Relaxed structures from a DFT study of these cases:
- an inhibitor layer of acetylacetone (enol) (bound by Hacac → C5H7O2* + ½ H2) on bare TiN(100)
- a full inhibitor layer of acetylacetone (enol) (bound by Hacac → C5H7O2* + ½ H2) on bare TiN(100)

They can include metastable forms and reference structures, such as a clean host or a free molecule. Learned potentials proposed many of the starting structures, and made any amorphous part.

A slab (C25H35N80O10Ti80), relaxed in r2SCAN+rVV10 with the first 80 atoms held:
230
Lattice="13.3585 0 0 0 13.3585 0 0 0 25" pbc="T T F"
N 0 0 6
N 6.679 0 6
Ti 4.676 0.668 6
Ti 11.355 0.668 6
N 2.672 1.336 6
N 9.351 1.336 6
Ti 0.668 2.004 6
Ti 7.347 2.004 6
N 5.343 2.672 6
N 12.023 2.672 6
Ti 3.34 3.34 6
Ti 10.019 3.34 6
N 1.336 4.008 6
N 8.015 4.008 6
Ti 6.011 4.676 6
Ti 12.691 4.676 6
N 4.008 5.343 6
N 10.687 5.343 6
Ti 2.004 6.011 6
Ti 8.683 6.011 6
N 0 6.679 6
N 6.679 6.679 6
Ti 4.676 7.347 6
Ti 11.355 7.347 6
N 2.672 8.015 6
N 9.351 8.015 6
Ti 0.668 8.683 6
Ti 7.347 8.683 6
N 5.343 9.351 6
N 12.023 9.351 6
Ti 3.34 10.019 6
Ti 10.019 10.019 6
N 1.336 10.687 6
N 8.015 10.687 6
Ti 6.011 11.355 6
Ti 12.691 11.355 6
N 4.008 12.023 6
N 10.687 12.023 6
Ti 2.004 12.691 6
Ti 8.683 12.691 6
Ti 0 0 8.112
Ti 6.679 0 8.112
N 4.676 0.668 8.112
N 11.355 0.668 8.112
Ti 2.672 1.336 8.112
Ti 9.351 1.336 8.112
N 0.668 2.004 8.112
N 7.347 2.004 8.112
Ti 5.343 2.672 8.112
Ti 12.023 2.672 8.112
N 3.34 3.34 8.112
N 10.019 3.34 8.112
Ti 1.336 4.008 8.112
Ti 8.015 4.008 8.112
N 6.011 4.676 8.112
N 12.691 4.676 8.112
Ti 4.008 5.343 8.112
Ti 10.687 5.343 8.112
N 2.004 6.011 8.112
N 8.683 6.011 8.112
Ti 0 6.679 8.112
Ti 6.679 6.679 8.112
N 4.676 7.347 8.112
N 11.355 7.347 8.112
Ti 2.672 8.015 8.112
Ti 9.351 8.015 8.112
N 0.668 8.683 8.112
N 7.347 8.683 8.112
Ti 5.343 9.351 8.112
Ti 12.023 9.351 8.112
N 3.34 10.019 8.112
N 10.019 10.019 8.112
Ti 1.336 10.687 8.112
Ti 8.015 10.687 8.112
N 6.011 11.355 8.112
N 12.691 11.355 8.112
Ti 4.008 12.023 8.112
Ti 10.687 12.023 8.112
N 2.004 12.691 8.112
N 8.683 12.691 8.112
N 0.001 0.001 10.242
N 6.678 0.005 10.242
Ti 4.641 0.662 10.223
Ti 11.32 0.652 10.225
Ti 0.699 2.004 10.229
Ti 7.376 2.009 10.231
N 5.342 2.675 10.24
N 12.022 2.669 10.236
Ti 3.31 3.336 10.237
Ti 9.989 3.33 10.231
Ti 6.042 4.693 10.224
Ti 12.723 4.682 10.215
N 4.007 5.341 10.248
N 10.688 5.338 10.24
Ti 1.981 6.023 10.231
Ti 8.656 5.999 10.214
Ti 4.672 7.35 10.234
Ti 11.378 7.341 10.222
N 9.359 8.014 10.235
Ti 0.693 8.674 10.228
Ti 7.342 8.656 10.206
N 12.03 9.349 10.237
N 5.339 9.352 10.239
Ti 3.321 10.029 10.228
Ti 10.027 10.047 10.208
N 8.01 10.689 10.236
Ti 12.696 11.35 10.23
Ti 5.99 11.361 10.223
Ti 2.03 12.682 10.23
Ti 8.711 12.707 10.22
N 2.672 1.334 10.27
N 9.351 1.338 10.269
N 1.336 4.01 10.264
N 8.013 4.006 10.26
N -0.001 6.684 10.261
N 6.671 6.681 10.257
N 2.678 8.015 10.268
N 1.333 10.687 10.265
N 4.01 12.019 10.263
N 10.695 12.021 10.259
Ti 5.338 2.675 12.213
Ti 12.012 2.669 12.207
Ti 10.684 5.348 12.219
Ti 4.009 5.356 12.231
Ti 9.35 8.018 12.209
Ti 5.353 9.346 12.224
Ti 12.019 9.352 12.221
Ti 8.021 10.683 12.209
Ti 13.355 13.346 12.218
Ti 6.679 13.353 12.218
N 4.699 0.675 12.327
N 11.378 0.67 12.332
N 0.65 1.995 12.334
N 7.328 1.996 12.342
N 5.987 4.675 12.322
N 12.663 4.671 12.298
N 2.016 6.006 12.322
N 8.708 6.024 12.318
N 4.681 7.346 12.343
N 11.331 7.352 12.348
N 0.655 8.683 12.301
N 7.361 8.704 12.331
N 3.358 10.012 12.301
N 10.013 9.995 12.339
N 12.689 11.352 12.33
N 1.989 12.694 12.31
N 8.662 12.68 12.325
Ti 2.67 1.328 12.431
Ti 9.355 1.328 12.432
N 3.353 3.353 12.368
N 10.036 3.353 12.357
Ti 1.338 3.999 12.389
Ti 8.022 4.003 12.391
Ti 0.01 6.677 12.395
Ti 6.702 6.68 12.4
Ti 2.681 8.024 12.434
Ti 1.342 10.682 12.425
N 6.038 11.345 12.353
Ti 4.005 12.021 12.413
Ti 10.682 12.023 12.414
O 2.76 1.266 14.424
O 9.47 1.283 14.421
O 1.004 4.114 14.401
O 7.764 4.163 14.375
O 13.234 6.721 14.404
O 6.765 6.827 14.413
O 2.623 8.076 14.385
O 1.338 10.638 14.371
O 4.032 12.039 14.372
O 10.615 11.981 14.377
H 12.107 2.124 14.815
H 5.463 2.394 14.841
H 0.463 1.769 15.103
C 13.347 3.864 15.12
H 7.11 1.872 15.201
C 6.823 4.003 15.213
C 12.53 6.216 15.333
C 12.999 2.42 15.389
H 10.974 7.663 15.373
C 6.345 2.6 15.466
C 6.325 6.418 15.531
C 3.24 1.262 15.601
C 2.211 8.078 15.588
C 1.281 10.41 15.618
C 10.484 12.118 15.631
C 4.273 12.331 15.58
C 9.761 1.16 15.651
C 12.518 4.857 15.672
H 3.22 3.389 15.8
H 1.802 6.019 15.832
H 5.852 10.927 15.847
H 9.713 3.282 15.89
C 6.215 5.067 15.894
H 5.134 8.126 15.995
H 13.292 12.026 15.984
C 11.653 7.178 16.082
H 11.576 10.337 16.09
C 3.938 0.193 16.182
C 1.634 9.191 16.218
H 3.433 6.467 16.274
C 2.392 6.789 16.336
H 9.835 10.202 16.28
C 10.168 13.324 16.265
H 12.724 2.265 16.434
C 3.019 2.51 16.417
H 11.789 4.537 16.405
C 10.689 10.868 16.443
C 4.958 11.26 16.383
C 9.612 2.392 16.509
H 6.008 2.457 16.493
C 5.886 7.498 16.48
H 12.285 7.964 16.504
H 4.288 10.397 16.458
C 0.8 11.56 16.46
H 1.588 12.32 16.498
H 1.971 2.58 16.718
H 6.746 8.139 16.693
H 5.621 4.83 16.769
H 11.074 6.702 16.871
H 8.617 2.42 16.962
H 4.244 0.322 17.212
H 10.34 2.402 17.322
H 3.636 2.529 17.314
H 1.441 9.101 17.28
H 10.238 13.339 17.346
H 2.09 6.859 17.381
H 5.492 7.108 17.417
H 5.232 11.589 17.383
H 10.776 11.066 17.511
H 0.551 11.262 17.478
